Relaxed crystal structures

TlCa2V3O10 (P21/m), relaxed in HSE06:
{"group": "P2_1/m", "cell": {"a": 5.672, "b": 13.057, "c": 7.167, "beta": 107}, "sites": [["Tl", "2e", 0.7929, 0.25, 0.0129], ["Ca", "4f", 0.1548, 0.1002, 0.6801], ["V", "2e", 0.5871, 0.25, 0.4962], ["V", "4f", 0.3023, 0.0577, 0.2176], ["O", "4f", 0.1082, 0.0431, 0.3552], ["O", "4f", 0.5505, 0.1428, 0.349], ["O", "2e", 0.875, 0.25, 0.647], ["O", "2e", 0.3773, 0.25, 0.616], ["O", "4f", 0.4344, 0.9481, 0.194], ["O", "4f", 0.1582, 0.111, 0.0038]]}

La2VO5 (Pnma), relaxed in HSE06:
{"group": "Pnma", "cell": {"a": 10.96, "b": 3.926, "c": 11.364}, "sites": [["La", "4c", 0.1023, 0.25, 0.2194], ["La", "4c", 0.138, 0.25, 0.5576], ["V", "4c", 0.1877, 0.25, 0.8734], ["O", "4c", 0.492, 0.25, 0.1029], ["O", "4c", 0.2275, 0.25, 0.0316], ["O", "4c", 0.2789, 0.25, 0.7327], ["O", "4c", 0.5393, 0.25, 0.666], ["O", "4c", 0.2647, 0.25, 0.3765]]}

La8FeGa3V4O24 (P-1), relaxed in HSE06:
{"group": "P-1", "cell": {"a": 7.822, "b": 7.824, "c": 7.833, "alpha": 90.01, "beta": 90.04, "gamma": 90.48}, "sites": [["La", "2i", 0.228, 0.7637, 0.7496], ["La", "2i", 0.2356, 0.2724, 0.7492], ["La", "2i", 0.265, 0.2278, 0.2505], ["La", "2i", 0.2729, 0.7352, 0.2496], ["Fe", "1a", 0, 0, 0], ["Ga", "1e", 0.5, 0.5, 0], ["Ga", "1f", 0.5, 0, 0.5], ["Ga", "1g", 0, 0.5, 0.5], ["V", "1b", 0, 0, 0.5], ["V", "1c", 0, 0.5, 0], ["V", "1d", 0.5, 0, 0], ["V", "1h", 0.5, 0.5, 0.5], ["O", "2i", 0.0306, 0.5459, 0.2535], ["O", "2i", 0.0333, 0.2512, 0.459], ["O", "2i", 0.0344, 0.2522, 0.0412], ["O", "2i", 0.0459, 0.0313, 0.7495], ["O", "2i", 0.2496, 0.533, 0.5402], ["O", "2i", 0.2512, 0.5351, 0.9608], ["O", "2i", 0.2511, 0.9658, 0.0406], ["O", "2i", 0.2514, 0.9666, 0.4574], ["O", "2i", 0.4563, 0.4687, 0.247], ["O", "2i", 0.4653, 0.2509, 0.9595], ["O", "2i", 0.4663, 0.2491, 0.539], ["O", "2i", 0.4673, 0.9559, 0.7473]]}

Sr4Pb4FeGa3V4O24 (P-43m), relaxed in HSE06:
{"group": "P-43m", "cell": {"a": 7.714}, "sites": [["Sr", "4e", 0.2502, 0.2502, 0.2502], ["Pb", "4e", 0.7492, 0.7492, 0.7492], ["Fe", "1a", 0, 0, 0], ["Ga", "3c", 0, 0.5, 0.5], ["V", "1b", 0.5, 0.5, 0.5], ["V", "3d", 0.5, 0, 0], ["O", "6f", 0.2593, 0, 0], ["O", "6g", 0.2578, 0.5, 0.5], ["O", "12h", 0.2427, 0.5, 0]]}

Sr4Pb4FeAl3V4O24 (P-43m), relaxed in HSE06:
{"group": "P-43m", "cell": {"a": 7.643}, "sites": [["Sr", "4e", 0.2506, 0.2506, 0.2506], ["Pb", "4e", 0.7477, 0.7477, 0.7477], ["Fe", "1a", 0, 0, 0], ["Al", "3c", 0, 0.5, 0.5], ["V", "1b", 0.5, 0.5, 0.5], ["V", "3d", 0.5, 0, 0], ["O", "6f", 0.2599, 0, 0], ["O", "6g", 0.2544, 0.5, 0.5], ["O", "12h", 0.2473, 0.5, 0]]}

Ca4Pb4FeAl3V4O24 (P-43m), relaxed in HSE06:
{"group": "P-43m", "cell": {"a": 7.582}, "sites": [["Ca", "4e", 0.2517, 0.2517, 0.2517], ["Pb", "4e", 0.7483, 0.7483, 0.7483], ["Fe", "1a", 0, 0, 0], ["Al", "3c", 0, 0.5, 0.5], ["V", "1b", 0.5, 0.5, 0.5], ["V", "3d", 0.5, 0, 0], ["O", "6f", 0.2593, 0, 0], ["O", "6g", 0.2537, 0.5, 0.5], ["O", "12h", 0.2478, 0.5, 0]]}

Li3La5Bi3FeV4O24 (P1), relaxed in HSE06:
{"group": "P1", "cell": {"a": 7.773, "b": 7.779, "c": 8.014, "alpha": 89.63, "beta": 89.32, "gamma": 89.71}, "sites": [["Li", "1a", 0, 0, 0], ["Li", "1a", 0.0044, 0.5078, 0.4981], ["Li", "1a", 0.4924, 0.0114, 0.4922], ["La", "1a", 0.2324, 0.7802, 0.2422], ["La", "1a", 0.2882, 0.2544, 0.7588], ["La", "1a", 0.7279, 0.7634, 0.7215], ["La", "1a", 0.7397, 0.7646, 0.2472], ["La", "1a", 0.7729, 0.2531, 0.2743], ["Bi", "1a", 0.2177, 0.2626, 0.2146], ["Bi", "1a", 0.2358, 0.7543, 0.6906], ["Bi", "1a", 0.7456, 0.2493, 0.8282], ["Fe", "1a", 0.5023, 0.518, 0.999], ["V", "1a", 0.0103, 0.5251, 0.9996], ["V", "1a", 0.4975, 0.0022, 0.0107], ["V", "1a", 0.5033, 0.5008, 0.4844], ["V", "1a", 0.9959, 0.0322, 0.5345], ["O", "1a", 0.0223, 0.4571, 0.2544], ["O", "1a", 0.0432, 0.0542, 0.2779], ["O", "1a", 0.0521, 0.7638, 0.4903], ["O", "1a", 0.074, 0.2705, 0.9837], ["O", "1a", 0.2355, 0.0264, 0.564], ["O", "1a", 0.2562, 0.5595, 0.0072], ["O", "1a", 0.2773, 0.4937, 0.5631], ["O", "1a", 0.2798, 0.9797, 0.9828], ["O", "1a", 0.4726, 0.2621, 0.0187], ["O", "1a", 0.4749, 0.552, 0.2743], ["O", "1a", 0.4745, 0.753, 0.5477], ["O", "1a", 0.4887, 0.9617, 0.2447], ["O", "1a", 0.5245, 0.2831, 0.4761], ["O", "1a", 0.5466, 0.4725, 0.763], ["O", "1a", 0.5519, 0.0514, 0.7696], ["O", "1a", 0.5692, 0.763, 0.9838], ["O", "1a", 0.7287, 0.5526, 0.4805], ["O", "1a", 0.7499, 0.0649, 0.0437], ["O", "1a", 0.7576, 0.4617, 0.0483], ["O", "1a", 0.782, 0.9741, 0.4674], ["O", "1a", 0.956, 0.9788, 0.7436], ["O", "1a", 0.9718, 0.2473, 0.5438], ["O", "1a", 0.9729, 0.551, 0.7909], ["O", "1a", 0.9789, 0.7525, 0.0743]]}

Sc2VO5 (Cmcm), relaxed in HSE06:
{"group": "Cmcm", "cell": {"a": 3.868, "b": 10.217, "c": 9.87}, "sites": [["Sc", "8f", 0, 0.1423, 0.0662], ["V", "4c", 0, 0.8219, 0.25], ["O", "4c", 0, 0.2639, 0.25], ["O", "8f", 0, 0.0488, 0.6224], ["O", "8f", 0, 0.298, 0.5872]]}

Sr4Pb4FeAl3V4O24 (P-43m), relaxed in r2SCAN:
{"group": "P-43m", "cell": {"a": 7.663}, "sites": [["Sr", "4e", 0.2503, 0.2503, 0.2503], ["Pb", "4e", 0.748, 0.748, 0.748], ["Fe", "1a", 0, 0, 0], ["Al", "3c", 0, 0.5, 0.5], ["V", "1b", 0.5, 0.5, 0.5], ["V", "3d", 0.5, 0, 0], ["O", "6f", 0.2587, 0, 0], ["O", "6g", 0.253, 0.5, 0.5], ["O", "12h", 0.2484, 0.5, 0]]}
